Relaxed structures: Ni on Ge(111)

The contact is strained to fit the semiconductor's face, in one or more orientations, and the learned potential PET-MAD chose the terminations. DFT then relaxed each cell, with the semiconductor's middle held.

A periodic cell with two interfaces (Ge82Ni86), relaxed in r2SCAN:
168
Lattice="0 6.9512 0 -10.0333 -3.4756 0 2.461 -0.3907 38.3779" pbc="T T T"
Ge -8.027 0 1.229
Ge -4.013 0 1.229
Ge 0 0 1.229
Ge -6.02 3.476 1.229
Ge -2.007 3.476 1.229
Ge -8.027 -2.317 2.048
Ge -6.02 1.158 2.048
Ge -2.007 1.158 2.048
Ge -4.013 4.634 2.048
Ge 0 4.634 2.048
Ge -8.027 -2.317 4.506
Ge -6.02 1.159 4.506
Ge -2.007 1.158 4.506
Ge -4.013 4.634 4.506
Ge 0 4.634 4.506
Ge -6.02 -1.159 5.325
Ge -8.027 2.317 5.325
Ge -4.013 2.317 5.325
Ge 0 2.317 5.325
Ge -2.007 5.793 5.325
Ge -3.93 2.334 7.747
Ge -6.038 -1.156 7.756
Ge -8.025 2.283 7.788
Ge -0.031 2.323 7.792
Ge -2.003 5.811 7.918
Ge -5.971 3.451 8.453
Ge -8.04 -0.054 8.612
Ge 0.076 0.027 8.709
Ge -4.18 0.103 8.74
Ge -1.991 3.478 8.771
Ni -2.661 -0.618 10.413
Ni -8.873 -3.232 10.803
Ge -5.811 2.938 10.843
Ge -7.762 -1.032 10.896
Ni -5.166 0.615 10.903
Ni -1.767 3.51 11.11
Ge -0.537 5.559 11.244
Ge -3.067 1.544 11.305
Ni -5.648 -1.789 11.716
Ge -7.901 1.74 11.797
Ge -0.324 1.734 11.861
Ge -3.415 5.022 12.101
Ni 0.475 3.785 12.695
Ni -1.882 -0.007 12.828
Ni -4.373 2.985 12.792
Ni -6.92 -0.099 12.897
Ni -6.98 3.58 12.946
Ni 0.552 -0.184 13.137
Ni -4.355 0.176 13.122
Ni -5.525 -1.776 14.204
Ge -8.151 -1.723 14.229
Ni -0.533 1.754 14.238
Ni -8.126 1.679 14.279
Ge -5.79 1.714 14.257
Ge -2.912 1.731 14.318
Ge -0.672 5.127 14.334
Ni -3.069 5.186 14.347
Ni -4.324 3.394 15.43
Ni -6.823 -0.09 15.485
Ni -1.801 -0.031 15.521
Ni 0.682 3.449 15.502
Ni -6.851 3.497 15.48
Ni -4.32 -0.024 15.552
Ni 0.686 -0.046 15.569
Ni -1.823 3.445 15.568
Ni -5.558 -1.791 16.714
Ni -8.073 1.691 16.737
Ni -5.577 1.709 16.748
Ni -8.097 -1.767 16.766
Ni -3.07 1.704 16.79
Ni -0.563 1.707 16.765
Ni -3.072 5.175 16.778
Ni -0.556 5.175 16.807
Ni -6.832 3.45 17.934
Ni -6.829 -0.042 17.951
Ni -4.325 -0.034 17.974
Ni -1.806 -0.036 17.988
Ni 0.699 -0.035 17.983
Ni -4.316 3.438 17.963
Ni -1.813 3.446 18.015
Ni 0.694 3.44 17.977
Ni -8.083 -1.773 19.212
Ni -5.565 -1.774 19.165
Ni -8.076 1.7 19.166
Ni -5.567 1.708 19.191
Ni -3.065 1.703 19.212
Ni -0.56 1.707 19.214
Ni -3.065 5.183 19.207
Ni -0.565 5.182 19.246
Ni -6.826 -0.033 20.394
Ni -4.31 -0.04 20.426
Ni -1.809 -0.02 20.447
Ni 0.689 -0.036 20.418
Ni -6.827 3.439 20.379
Ni 0.696 3.44 20.433
Ni -4.313 3.454 20.435
Ni -1.807 3.434 20.455
Ni -8.096 -1.781 21.637
Ni -5.589 -1.775 21.594
Ni -8.096 1.703 21.595
Ni -5.58 1.704 21.609
Ni -3.07 1.713 21.639
Ni -3.027 5.183 21.648
Ni -0.543 1.714 21.684
Ni -0.537 5.167 21.676
Ni -6.838 -0.031 22.831
Ni 0.665 -0.015 22.846
Ni -6.818 3.424 22.801
Ni -4.307 -0.103 22.879
Ni -1.788 3.423 22.921
Ni 0.707 3.401 22.906
Ni -1.763 0.006 22.953
Ni -4.317 3.556 22.987
Ni -8.047 1.698 23.975
Ni -5.5 1.675 24.006
Ni -8.108 -1.779 24.09
Ge -5.72 -1.721 24.09
Ge -3.103 1.737 24.053
Ge -2.896 -1.696 24.154
Ni -0.491 5.087 24.193
Ni -0.62 1.763 24.44
Ge 0.776 -0.122 25.209
Ni -6.769 3.322 25.255
Ni -4.066 -0.01 25.369
Ni -2.151 3.522 25.49
Ni 1.008 3.524 25.479
Ge -6.815 0.961 25.824
Ni -4.512 -2.366 26.118
Ni -6.75 -1.306 26.261
Ni -4.768 2.109 26.439
Ge -2.146 1.152 26.522
Ge -0.491 4.986 26.615
Ge 1.171 1.639 26.953
Ni -2.552 -1.067 27.288
Ni -0.697 2.835 27.402
Ge -4.918 -0.377 27.512
Ge -6.382 3.571 27.483
Ge -3.173 3.454 27.672
Ge -1.694 -0.492 29.485
Ge 0.279 3.046 29.573
Ge -7.54 3.12 29.697
Ge -5.554 -0.326 29.875
Ge -3.529 3.099 30.027
Ge -7.682 0.74 30.472
Ge 0.346 0.732 30.454
Ge -5.578 -2.68 30.636
Ge -3.506 0.736 30.636
Ge -1.528 4.294 30.66
Ge -5.566 -2.708 33.053
Ge -7.572 0.768 33.053
Ge -3.559 0.768 33.053
Ge 0.454 0.768 33.053
Ge -1.552 4.243 33.053
Ge -7.572 -1.549 33.872
Ge -3.559 -1.549 33.872
Ge -5.566 1.926 33.872
Ge -1.552 1.926 33.872
Ge 0.454 5.402 33.872
Ge -7.572 -1.549 36.33
Ge -3.559 -1.549 36.33
Ge -5.566 1.926 36.33
Ge -1.552 1.926 36.33
Ge 0.454 5.402 36.33
Ge -5.566 -0.391 37.149
Ge -1.552 -0.391 37.149
Ge -7.572 3.085 37.149
Ge -3.559 3.085 37.149
Ge 0.454 3.085 37.149
